Relaxed structures: P-3m1 MgCl2(0001) on P63/mmc WS2(0001)

7 cells of MgCl2(0001) on 9 of WS2(0001), with [1-540] along [11-20]; the film is strained by −0.6% and −0.6% in the plane and +0.5% along its normal. The learned potential PET-MAD placed the film on the substrate, for up to three pairs of terminations. DFT then relaxed up to 6 Å on each side of the interface, with the rest of the substrate held and the rest of the film rigid, and the same atoms of each slab alone.

The interface (56 Cl, 28 Mg, 72 S and 36 W atoms), relaxed in r2SCAN+rVV10:
192
Lattice="9.5022 0 0 -4.7511 8.2292 0 0 0 60.48" pbc="T T F"
S 1.585 0.913 7.584
S 4.752 0.913 7.584
S 7.92 0.913 7.584
S 0.001 3.656 7.584
S 3.169 3.656 7.584
S 6.336 3.656 7.584
S -1.583 6.399 7.584
S 1.585 6.399 7.584
S 4.752 6.399 7.584
W -0.001 1.827 9.145
W 3.167 1.827 9.145
W 6.334 1.827 9.145
W -1.584 4.57 9.145
W 1.583 4.57 9.145
W 4.751 4.57 9.145
W -3.168 7.314 9.145
W 0 7.314 9.145
W 3.167 7.314 9.145
S 1.584 0.914 10.708
S 4.751 0.914 10.708
S 7.919 0.914 10.708
S 0 3.657 10.708
S 3.168 3.657 10.708
S 6.335 3.657 10.708
S -1.584 6.4 10.708
S 1.584 6.4 10.708
S 4.751 6.4 10.708
S 0 1.829 13.76
S 3.167 1.829 13.76
S 6.335 1.829 13.76
S -1.584 4.572 13.76
S 1.584 4.572 13.76
S 4.751 4.572 13.76
S -3.167 7.315 13.76
S 0 7.315 13.76
S 3.167 7.315 13.76
W 1.584 0.914 15.322
W 4.751 0.914 15.322
W 7.918 0.914 15.322
W 0 3.657 15.322
W 3.167 3.657 15.322
W 6.335 3.657 15.322
W -1.584 6.401 15.322
W 1.584 6.401 15.322
W 4.751 6.401 15.322
S 0 1.829 16.884
S 3.167 1.829 16.884
S 6.335 1.829 16.884
S -1.584 4.572 16.884
S 1.584 4.572 16.884
S 4.751 4.572 16.884
S -3.167 7.315 16.884
S 0 7.315 16.884
S 3.167 7.315 16.884
S 1.584 0.914 19.97
S 4.751 0.914 19.97
S 7.918 0.914 19.97
S 0 3.657 19.97
S 3.167 3.657 19.97
S 6.335 3.657 19.97
S -1.584 6.401 19.97
S 1.584 6.401 19.97
S 4.751 6.401 19.97
W 0 1.829 21.532
W 3.167 1.829 21.532
W 6.335 1.829 21.532
W -1.584 4.572 21.532
W 1.584 4.572 21.532
W 4.751 4.572 21.532
W -3.167 7.315 21.532
W 0 7.315 21.532
W 3.167 7.315 21.532
S 1.584 0.914 23.094
S 4.751 0.914 23.094
S 7.918 0.914 23.094
S 0 3.657 23.094
S 3.167 3.657 23.094
S 6.335 3.657 23.094
S -1.584 6.401 23.094
S 1.584 6.401 23.094
S 4.751 6.401 23.094
S 0.004 1.831 26.161
S 3.176 1.833 26.159
S 6.343 1.829 26.16
S -1.582 4.57 26.156
S 1.589 4.57 26.16
S 4.755 4.574 26.161
S -3.164 7.32 26.155
S 0.009 7.315 26.154
S 3.174 7.317 26.16
W 1.591 0.919 27.721
W 4.76 0.913 27.719
W 7.925 0.915 27.726
W 0.003 3.659 27.722
W 3.173 3.659 27.725
W 6.338 3.658 27.723
W -1.579 6.402 27.713
W 1.591 6.399 27.72
W 4.758 6.404 27.722
S 0.007 1.832 29.289
S 3.18 1.828 29.284
S 6.341 1.827 29.288
S -1.585 4.577 29.278
S 1.585 4.57 29.287
S 4.756 4.577 29.289
S -3.157 7.322 29.276
S 0.006 7.309 29.273
S 3.173 7.314 29.288
Cl 8.066 0.768 32.628
Cl 1.951 1.938 32.633
Cl 5.356 3.116 32.628
Cl -0.743 4.293 32.645
Cl 2.64 5.475 32.629
Cl -3.471 6.633 32.647
Cl -0.081 7.829 32.655
Mg 6.033 1.162 34.015
Mg -0.076 2.332 34.013
Mg 3.317 3.51 34.003
Mg 6.712 4.682 34.017
Mg 0.605 5.862 34.021
Mg 3.994 7.036 34.011
Mg -2.116 8.212 34.023
Cl 0.598 0.373 35.395
Cl 3.994 1.556 35.394
Cl 7.39 2.725 35.394
Cl 1.287 3.9 35.393
Cl 4.671 5.073 35.392
Cl -1.434 6.251 35.399
Cl 1.963 7.43 35.395
Cl 8.076 0.766 38.487
Cl 1.967 1.942 38.487
Cl 5.361 3.117 38.487
Cl -0.748 4.293 38.487
Cl 2.646 5.468 38.487
Cl -3.462 6.644 38.487
Cl -0.069 7.82 38.487
Mg 6.04 1.158 39.86
Mg -0.069 2.333 39.86
Mg 3.325 3.509 39.86
Mg 6.718 4.685 39.86
Mg 0.61 5.86 39.86
Mg 4.003 7.036 39.86
Mg -2.105 8.211 39.86
Cl 0.61 0.374 41.233
Cl 4.003 1.55 41.233
Cl 7.397 2.725 41.233
Cl 1.289 3.901 41.233
Cl 4.682 5.077 41.233
Cl -1.426 6.252 41.233
Cl 1.967 7.428 41.233
Cl 8.076 0.766 44.362
Cl 1.967 1.942 44.362
Cl 5.361 3.117 44.362
Cl -0.748 4.293 44.362
Cl 2.646 5.468 44.362
Cl -3.462 6.644 44.362
Cl -0.069 7.82 44.362
Mg 6.04 1.158 45.735
Mg -0.069 2.333 45.735
Mg 3.325 3.509 45.735
Mg 6.718 4.685 45.735
Mg 0.61 5.86 45.735
Mg 4.003 7.036 45.735
Mg -2.105 8.211 45.735
Cl 0.61 0.374 47.109
Cl 4.003 1.55 47.109
Cl 7.397 2.725 47.109
Cl 1.289 3.901 47.109
Cl 4.682 5.077 47.109
Cl -1.426 6.252 47.109
Cl 1.967 7.428 47.109
Cl 8.077 0.764 50.18
Cl 1.968 1.939 50.18
Cl 5.362 3.115 50.18
Cl -0.747 4.29 50.18
Cl 2.647 5.466 50.18
Cl -3.462 6.642 50.18
Cl -0.068 7.817 50.18
Mg 6.039 1.157 51.552
Mg -0.07 2.332 51.552
Mg 3.324 3.508 51.552
Mg 6.718 4.683 51.552
Mg 0.609 5.859 51.552
Mg 4.003 7.035 51.552
Mg -2.106 8.21 51.552
Cl 0.61 0.372 52.935
Cl 4.004 1.547 52.935
Cl 7.397 2.723 52.935
Cl 1.289 3.899 52.935
Cl 4.682 5.074 52.935
Cl -1.426 6.25 52.935
Cl 1.967 7.425 52.935

The strained slab of P-3m1 MgCl2(0001) alone (56 Cl and 28 Mg atoms), relaxed in r2SCAN+rVV10:
84
Lattice="9.5022 0 0 -4.7511 8.2292 0 0 0 33.6" pbc="T T F"
Cl 8.081 0.763 6.656
Cl 1.97 1.94 6.655
Cl 5.365 3.116 6.657
Cl -0.745 4.291 6.656
Cl 2.648 5.466 6.655
Cl -3.46 6.643 6.658
Cl -0.065 7.817 6.656
Mg 6.043 1.159 8.04
Mg -0.066 2.334 8.041
Mg 3.328 3.509 8.04
Mg 6.721 4.685 8.041
Mg 0.613 5.861 8.04
Mg 4.005 7.034 8.041
Mg -2.102 8.212 8.041
Cl 0.614 0.371 9.414
Cl 4.008 1.548 9.413
Cl 7.4 2.726 9.415
Cl 1.293 3.902 9.415
Cl 4.687 5.075 9.415
Cl -1.421 6.251 9.415
Cl 1.97 7.427 9.415
Cl 8.086 0.763 12.497
Cl 1.977 1.938 12.497
Cl 5.371 3.114 12.497
Cl -0.738 4.29 12.497
Cl 2.656 5.465 12.497
Cl -3.453 6.641 12.497
Cl -0.059 7.816 12.497
Mg 6.05 1.155 13.871
Mg -0.059 2.33 13.871
Mg 3.335 3.506 13.871
Mg 6.728 4.681 13.871
Mg 0.62 5.857 13.871
Mg 4.013 7.033 13.871
Mg -2.095 8.208 13.871
Cl 0.62 0.371 15.244
Cl 4.013 1.547 15.244
Cl 7.407 2.722 15.244
Cl 1.299 3.898 15.244
Cl 4.692 5.073 15.244
Cl -1.416 6.249 15.244
Cl 1.977 7.425 15.244
Cl 8.086 0.763 18.373
Cl 1.977 1.938 18.373
Cl 5.371 3.114 18.373
Cl -0.738 4.29 18.373
Cl 2.656 5.465 18.373
Cl -3.453 6.641 18.373
Cl -0.059 7.816 18.373
Mg 6.05 1.155 19.746
Mg -0.059 2.33 19.746
Mg 3.335 3.506 19.746
Mg 6.728 4.681 19.746
Mg 0.62 5.857 19.746
Mg 4.013 7.033 19.746
Mg -2.095 8.208 19.746
Cl 0.62 0.371 21.119
Cl 4.013 1.547 21.119
Cl 7.407 2.722 21.119
Cl 1.299 3.898 21.119
Cl 4.692 5.073 21.119
Cl -1.416 6.249 21.119
Cl 1.977 7.425 21.119
Cl 8.087 0.76 24.191
Cl 1.978 1.936 24.191
Cl 5.372 3.112 24.191
Cl -0.737 4.287 24.191
Cl 2.657 5.463 24.191
Cl -3.452 6.638 24.191
Cl -0.058 7.814 24.191
Mg 6.049 1.153 25.563
Mg -0.06 2.329 25.563
Mg 3.334 3.505 25.563
Mg 6.728 4.68 25.563
Mg 0.619 5.856 25.563
Mg 4.013 7.031 25.563
Mg -2.096 8.207 25.563
Cl 0.62 0.369 26.945
Cl 4.014 1.544 26.945
Cl 7.407 2.72 26.945
Cl 1.299 3.895 26.945
Cl 4.692 5.071 26.945
Cl -1.416 6.247 26.945
Cl 1.977 7.422 26.945
